Relaxed structures: BaHgPbSe3

Hydrostatic pressure was applied to BaHgPbSe3. The atoms and the lattice relaxed at each pressure.

BaHgPbSe3 (P-6), unstable to distortion according to a learned potential, relaxed in PBE (GPAW):
{"group": "P-6", "cell": {"a": 7.609, "c": 5.092}, "sites": [["Ba", "1b", 0, 0, 0.5], ["Hg", "1d", "1/3", "2/3", 0.5], ["Pb", "1e", "2/3", "1/3", 0], ["Se", "3j", 0.293, 0.0387, 0]]}

BaHgPbSe3 (P-6), at 2 GPa, relaxed in PBE (GPAW):
{"group": "P-6", "cell": {"a": 7.439, "c": 3.998}, "sites": [["Ba", "1b", 0, 0, 0.5], ["Hg", "1d", "1/3", "2/3", 0.5], ["Pb", "1e", "2/3", "1/3", 0], ["Se", "3j", 0.0654, 0.3714, 0]]}

BaHgPbSe3 (P-6), at 4 GPa, relaxed in PBE (GPAW):
{"group": "P-6", "cell": {"a": 7.337, "c": 3.934}, "sites": [["Ba", "1b", 0, 0, 0.5], ["Hg", "1d", "1/3", "2/3", 0.5], ["Pb", "1e", "2/3", "1/3", 0], ["Se", "3j", 0.0662, 0.3717, 0]]}

BaHgPbSe3 (P-6), at 8 GPa, relaxed in PBE (GPAW):
{"group": "P-6", "cell": {"a": 7.176, "c": 3.841}, "sites": [["Ba", "1b", 0, 0, 0.5], ["Hg", "1d", "1/3", "2/3", 0.5], ["Pb", "1e", "2/3", "1/3", 0], ["Se", "3j", 0.0667, 0.3717, 0]]}
